Relaxed structures: P-6m2 TaN(10-10) on I-42m Cu2HgSiTe4(001)

9 cells of TaN(10-10) on 2 of Cu2HgSiTe4(001), with [0001] along [110]; the film is strained by +0.2% and −1.5% in the plane and +0.5% along its normal. The learned potential PET-MAD placed the film on the substrate, for up to three pairs of terminations. DFT then relaxed up to 6 Å on each side of the interface, with the rest of the substrate held and the rest of the film rigid, and the same atoms of each slab alone.

The interface (16 Cu, 8 Hg, 45 N, 8 Si, 45 Ta and 32 Te atoms), relaxed in r2SCAN+rVV10:
154
Lattice="6.1213 6.1213 0 -6.1213 6.1213 0 0 0 48" pbc="T T F"
Te -1.153 1.529 6.625
Te 1.196 4.625 6.626
Cu -3.062 6.167 6.598
Cu 3.059 6.167 6.598
Te -1.153 7.65 6.625
Te 1.196 10.746 6.626
Hg -3.069 9.167 8.123
Hg 3.053 9.167 8.123
Si -0.002 6.12 8.289
Si 6.12 6.12 8.289
Te -1.434 4.707 9.841
Te 4.687 4.707 9.841
Te -4.695 7.532 9.849
Te 1.426 7.532 9.849
Cu 0 3.061 11.194
Cu -3.061 6.121 11.194
Cu 3.061 6.121 11.194
Cu 0 9.182 11.194
Te -1.658 1.659 12.545
Te -4.463 4.463 12.545
Te 1.658 4.463 12.545
Te -1.659 7.78 12.545
Hg 0 0 14.143
Si -3.061 3.061 14.143
Si 3.061 3.061 14.143
Hg 0 6.121 14.143
Te 1.659 1.659 15.74
Te -1.659 4.463 15.74
Te 4.463 4.463 15.74
Te 1.658 7.78 15.74
Cu 0 3.061 17.091
Cu -3.061 6.121 17.091
Cu 3.061 6.121 17.091
Cu 0 9.182 17.091
Te -1.402 1.402 18.442
Te -4.719 4.719 18.442
Te 1.402 4.719 18.442
Te -1.402 7.523 18.442
Si 0 0 20.039
Hg -3.061 3.061 20.039
Hg 3.061 3.061 20.039
Si 0 6.121 20.039
Te 1.402 1.402 21.637
Te -1.402 4.719 21.637
Te 4.719 4.719 21.637
Te 1.402 7.523 21.637
Cu 0 3.061 22.988
Cu -3.061 6.121 22.988
Cu 3.061 6.121 22.988
Cu 0 9.182 22.988
Te -1.616 1.634 24.306
Te 1.641 4.496 24.331
Te -1.627 7.723 24.33
Te 1.626 10.605 24.319
Si -3.021 3.087 25.848
Si -3.085 9.136 25.868
Hg 0.04 6.141 26.109
Hg 6.075 6.083 26.077
Te 1.578 1.742 27.518
Te -1.907 4.654 27.503
Te 2.02 7.623 27.484
Te -1.631 10.386 27.528
Cu 0.091 3.533 28.62
Cu 0.012 8.732 28.611
N 0.255 4.143 30.497
N 0.225 8.248 30.509
N -1.791 2.113 30.566
N -3.84 4.155 30.568
N -5.875 6.195 30.57
N -1.786 6.201 30.557
N 2.28 6.191 30.566
N -3.817 8.242 30.608
N -1.798 10.287 30.629
Ta 0.248 2.1 31.198
Ta -1.811 4.155 31.17
Ta 2.303 4.158 31.204
Ta -3.827 6.196 31.184
Ta 0.246 6.195 31.181
Ta 4.321 6.199 31.192
Ta -1.808 8.234 31.207
Ta 2.305 8.239 31.17
Ta 0.251 10.295 31.204
N -0.773 1.096 32.94
N -2.814 3.136 32.929
N 1.263 3.138 32.937
N -4.854 5.176 32.94
N -0.77 5.173 32.922
N 3.303 5.18 32.948
N -2.811 7.215 32.943
N 1.263 7.22 32.924
N -0.769 9.256 32.945
Ta -0.774 3.136 33.778
Ta -2.812 5.175 33.778
Ta 1.264 5.179 33.778
Ta -4.853 7.217 33.784
Ta -0.771 7.214 33.779
Ta 3.305 7.219 33.779
Ta -2.814 9.257 33.788
Ta 1.269 9.257 33.779
Ta -0.774 11.298 33.787
N -1.794 2.116 35.486
N -3.835 4.157 35.486
N 0.246 4.157 35.486
N -5.875 6.197 35.486
N -1.794 6.197 35.486
N 2.287 6.197 35.486
N -3.835 8.238 35.486
N 0.246 8.238 35.486
N -1.794 10.278 35.486
Ta 0.249 2.115 36.339
Ta -1.792 4.155 36.339
Ta 2.289 4.155 36.339
Ta -3.832 6.195 36.339
Ta 0.249 6.195 36.339
Ta 4.329 6.195 36.339
Ta -1.792 8.236 36.339
Ta 2.289 8.236 36.339
Ta 0.249 10.276 36.339
N -0.772 1.094 38.026
N -2.813 3.135 38.026
N 1.268 3.135 38.026
N -4.853 5.175 38.026
N -0.772 5.175 38.026
N 3.309 5.175 38.026
N -2.813 7.215 38.026
N 1.268 7.215 38.026
N -0.772 9.256 38.026
Ta -0.775 3.134 38.879
Ta -2.815 5.174 38.879
Ta 1.266 5.174 38.879
Ta -4.855 7.215 38.879
Ta -0.775 7.215 38.879
Ta 3.306 7.215 38.879
Ta -2.815 9.255 38.879
Ta 1.266 9.255 38.879
Ta -0.775 11.296 38.879
N -1.797 2.117 40.565
N -3.838 4.157 40.565
N 0.243 4.157 40.565
N -5.878 6.198 40.565
N -1.797 6.198 40.565
N 2.284 6.198 40.565
N -3.838 8.238 40.565
N 0.243 8.238 40.565
N -1.797 10.279 40.565
Ta 0.243 2.118 41.417
Ta -1.798 4.159 41.417
Ta 2.283 4.159 41.417
Ta -3.838 6.199 41.417
Ta 0.243 6.199 41.417
Ta 4.323 6.199 41.417
Ta -1.798 8.239 41.417
Ta 2.283 8.239 41.417
Ta 0.243 10.28 41.417

The strained slab of P-6m2 TaN(10-10) alone (45 N and 45 Ta atoms), relaxed in r2SCAN+rVV10:
90
Lattice="6.1213 6.1213 0 -6.1213 6.1213 0 0 0 24" pbc="T T F"
N -1.787 2.106 6.578
N -3.827 4.147 6.578
N 0.254 4.146 6.578
N -5.868 6.187 6.577
N -1.787 6.187 6.578
N 2.294 6.187 6.578
N -3.827 8.227 6.578
N 0.254 8.227 6.577
N -1.787 10.268 6.578
Ta 0.254 2.107 7.186
Ta -1.786 4.147 7.186
Ta 2.295 4.147 7.186
Ta -3.827 6.187 7.186
Ta 0.254 6.188 7.186
Ta 4.335 6.187 7.186
Ta -1.786 8.228 7.186
Ta 2.295 8.228 7.186
Ta 0.254 10.268 7.186
N -0.767 1.086 8.948
N -2.807 3.126 8.948
N 1.273 3.126 8.948
N -4.848 5.166 8.948
N -0.767 5.167 8.948
N 3.314 5.167 8.948
N -2.807 7.207 8.948
N 1.274 7.207 8.948
N -0.767 9.247 8.948
Ta -0.767 3.126 9.792
Ta -2.807 5.167 9.792
Ta 1.274 5.167 9.792
Ta -4.848 7.207 9.792
Ta -0.767 7.207 9.792
Ta 3.314 7.207 9.792
Ta -2.807 9.247 9.792
Ta 1.274 9.247 9.792
Ta -0.767 11.288 9.792
N -1.788 2.107 11.496
N -3.829 4.147 11.496
N 0.252 4.147 11.496
N -5.869 6.188 11.496
N -1.788 6.188 11.496
N 2.292 6.188 11.496
N -3.829 8.228 11.496
N 0.252 8.228 11.496
N -1.788 10.268 11.496
Ta 0.255 2.105 12.349
Ta -1.786 4.145 12.349
Ta 2.295 4.145 12.349
Ta -3.826 6.186 12.349
Ta 0.255 6.186 12.349
Ta 4.335 6.186 12.349
Ta -1.786 8.226 12.349
Ta 2.295 8.226 12.349
Ta 0.254 10.267 12.349
N -0.766 1.085 14.036
N -2.807 3.125 14.036
N 1.274 3.125 14.036
N -4.847 5.165 14.036
N -0.766 5.165 14.036
N 3.314 5.165 14.036
N -2.807 7.206 14.036
N 1.274 7.206 14.036
N -0.766 9.246 14.036
Ta -0.769 3.124 14.89
Ta -2.809 5.165 14.89
Ta 1.272 5.165 14.89
Ta -4.849 7.205 14.89
Ta -0.769 7.205 14.89
Ta 3.312 7.205 14.89
Ta -2.809 9.246 14.89
Ta 1.272 9.246 14.89
Ta -0.769 11.286 14.89
N -1.791 2.107 16.575
N -3.832 4.148 16.575
N 0.249 4.148 16.575
N -5.872 6.188 16.575
N -1.791 6.188 16.575
N 2.29 6.188 16.575
N -3.832 8.229 16.575
N 0.249 8.229 16.575
N -1.791 10.269 16.575
Ta 0.249 2.108 17.427
Ta -1.792 4.149 17.427
Ta 2.289 4.149 17.427
Ta -3.832 6.189 17.427
Ta 0.249 6.189 17.427
Ta 4.329 6.189 17.427
Ta -1.792 8.23 17.427
Ta 2.289 8.23 17.427
Ta 0.248 10.27 17.427
